Relaxed point defects in MgSbRb (Cmcm)

Each is one defect in a periodic cell, named by the atoms that it adds and removes. Nearby atoms may have rearranged, and its site needn't be the most stable one. Unless it was free, the lattice is the bulk crystal's, which may come from another functional.

Mg in place of one Sb atom (Mg17Rb16Sb15, charge -2, atomic moments summing to 0.3 μB), relaxed in r2SCAN:
48
Lattice="0 0 9.8201 -9.5641 0 4.91 0 -17.8447 0" pbc="T T T"
Rb -2.245 -16.426 1.236
Rb -0.027 -7.485 1.226
Mg -0.018 -2.407 1.22
Sb -4.766 -14.947 3.678
Mg -7.146 -13.259 3.677
Mg -2.391 -13.254 3.678
Rb -4.768 -10.193 3.677
Sb -2.368 -6.203 3.656
Mg -4.8 -4.622 3.675
Rb -2.49 -1.617 3.745
Rb -7.292 -16.423 6.115
Rb -2.327 -16.347 6.124
Mg -4.78 -13.31 6.134
Mg -9.553 -13.25 6.133
Sb -7.143 -11.629 6.13
Sb -2.408 -11.614 6.126
Rb -4.841 -7.497 6.101
Rb -0.03 -7.509 6.135
Mg -2.365 -4.622 6.142
Sb -4.804 -3.028 6.148
Sb -0.016 -2.94 6.131
Mg -7.365 -4.488 6.227
Sb -2.424 -6.351 8.544
Mg -9.482 -4.465 8.467
Rb -2.528 -1.515 8.507
Sb -4.767 -14.94 8.585
Sb -9.548 -14.841 8.608
Mg -7.139 -13.257 8.588
Mg -2.399 -13.246 8.584
Rb -9.522 -10.203 8.591
Rb -4.77 -10.15 8.588
Sb -7.165 -6.369 8.636
Mg -4.801 -4.678 8.587
Mg -0.102 -4.462 8.707
Rb -7.081 -1.513 8.665
Mg -2.241 -4.477 10.948
Mg -4.755 -13.313 11.041
Mg -9.555 -13.22 11.042
Sb -7.129 -11.629 11.046
Sb -2.392 -11.622 11.044
Mg -7.236 -4.633 11.034
Sb -4.807 -3.028 11.023
Rb -7.207 -16.343 11.052
Rb -4.746 -7.498 11.08
Rb -7.114 -1.617 13.423
Sb -9.558 -14.832 13.478
Rb -9.555 -10.201 13.493
Sb -7.226 -6.215 13.519

Mg in place of one Rb atom (Mg17Rb15Sb16, charge +1), relaxed in r2SCAN:
48
Lattice="0 0 9.8201 -9.5641 0 4.91 0 -17.8447 0" pbc="T T T"
Rb -2.378 -16.289 1.228
Mg -0.003 -6.226 1.219
Sb -0.003 -2.938 1.223
Sb -2.281 -6.219 3.574
Sb -4.775 -15.043 3.676
Mg -2.372 -13.367 3.686
Rb -4.778 -10.458 3.674
Mg -4.784 -4.6 3.679
Rb -7.133 -1.374 3.704
Rb -2.434 -1.372 3.653
Sb -7.289 -6.22 3.788
Mg -0.002 -4.41 3.761
Rb -7.18 -16.288 6.135
Rb -2.366 -16.347 6.129
Mg -9.561 -13.398 6.133
Mg -4.758 -13.399 6.13
Sb -7.149 -11.781 6.132
Sb -2.371 -11.693 6.129
Rb -0.005 -7.785 6.133
Rb -4.784 -7.67 6.136
Mg -2.289 -4.574 6.133
Mg -7.075 -4.463 6.131
Sb -4.683 -2.976 6.133
Sb -0.003 -2.792 6.131
Rb -9.561 -10.221 8.359
Sb -7.295 -6.223 8.486
Mg 0 -4.408 8.503
Sb -9.56 -15.037 8.601
Sb -4.778 -15.043 8.585
Mg -7.184 -13.368 8.597
Mg -2.373 -13.367 8.573
Rb -4.778 -10.462 8.585
Mg -4.784 -4.588 8.589
Rb -7.131 -1.364 8.56
Rb -2.438 -1.364 8.618
Sb -2.271 -6.223 8.694
Rb -7.193 -16.347 11.042
Mg -4.801 -13.399 11.042
Mg -9.561 -13.329 11.041
Sb -2.41 -11.782 11.039
Sb -7.187 -11.693 11.04
Rb -4.791 -7.671 11.041
Mg -7.281 -4.573 11.044
Sb -4.888 -2.975 11.043
Mg -2.495 -4.463 11.05
Sb -9.559 -15.032 13.482
Mg -7.181 -13.367 13.484
Rb -9.559 -10.22 13.722
